Relaxed structures: Al0.625Ga0.375N/AlN on Al0.625Ga0.375N(0001)

Each layer is strained to the substrate's lattice, and an alloy is one quasirandom cell.

A superlattice of the two layers (Al38Ga10N48), relaxed in r2SCAN:
96
Lattice="6.264 0 0 -3.132 5.4248 0 0 0 29.9988" pbc="T T T"
N 0 1.767 0.638
N 3.132 1.767 0.638
N -1.566 4.566 0.623
N 1.566 4.566 0.623
Al 1.566 0.91 1.249
Al 4.698 0.91 1.249
Ga 0 3.617 1.242
Ga 3.132 3.617 1.242
N 1.566 0.946 3.16
N 4.698 0.946 3.16
N 0 3.584 3.191
N 3.132 3.584 3.191
Al 0 1.807 3.774
Al 3.132 1.807 3.774
Ga -1.566 4.53 3.801
Ga 1.566 4.53 3.801
N 0 1.85 5.671
N 3.132 1.85 5.671
N -1.566 4.486 5.764
N 1.566 4.486 5.764
Ga 1.566 0.917 6.327
Ga 4.698 0.917 6.327
Al 0 3.611 6.334
Al 3.132 3.611 6.334
N 0 3.61 8.24
N 3.132 3.61 8.24
N 1.566 0.912 8.283
N 4.698 0.912 8.283
Al 0 1.81 8.846
Al 3.132 1.81 8.846
Al -1.566 4.52 8.821
Al 1.566 4.52 8.821
N 0 1.769 10.739
N 3.132 1.769 10.739
N -1.566 4.563 10.715
N 1.566 4.563 10.715
Al 1.566 0.91 11.343
Al 4.698 0.91 11.343
Ga 0 3.616 11.342
Ga 3.132 3.616 11.342
N 1.566 0.946 13.252
N 4.698 0.946 13.252
N 0 3.578 13.291
N 3.132 3.578 13.291
Al 0 1.799 13.876
Al 3.132 1.799 13.876
Ga -1.566 4.53 13.892
Ga 1.566 4.53 13.892
N 0 1.802 15.783
N 3.132 1.802 15.783
N -1.566 4.52 15.849
N 1.566 4.52 15.849
Al 1.566 0.908 16.386
Al 4.698 0.908 16.386
Al 0 3.606 16.391
Al 3.132 3.606 16.391
N 1.566 0.905 18.28
N 4.698 0.905 18.28
N 0 3.609 18.283
N 3.132 3.609 18.283
Al 0 1.805 18.863
Al 3.132 1.805 18.863
Al -1.566 4.517 18.854
Al 1.566 4.517 18.854
N -1.566 4.518 20.749
N 1.566 4.518 20.749
N 0 1.804 20.754
N 3.132 1.804 20.754
Al 1.566 0.9 21.33
Al 4.698 0.9 21.33
Al 0 3.614 21.328
Al 3.132 3.614 21.328
N 1.566 0.901 23.222
N 4.698 0.901 23.222
N 0 3.615 23.22
N 3.132 3.615 23.22
Al 0 1.807 23.796
Al 3.132 1.807 23.796
Al -1.566 4.518 23.799
Al 1.566 4.518 23.799
N 0 1.808 25.688
N 3.132 1.808 25.688
N -1.566 4.518 25.692
N 1.566 4.518 25.692
Al 1.566 0.904 26.263
Al 4.698 0.904 26.263
Al 0 3.614 26.271
Al 3.132 3.614 26.271
N 1.566 0.906 28.153
N 4.698 0.906 28.153
N 0 3.614 28.166
N 3.132 3.614 28.166
Al 0 1.803 28.739
Al 3.132 1.803 28.739
Al -1.566 4.526 28.733
Al 1.566 4.526 28.733
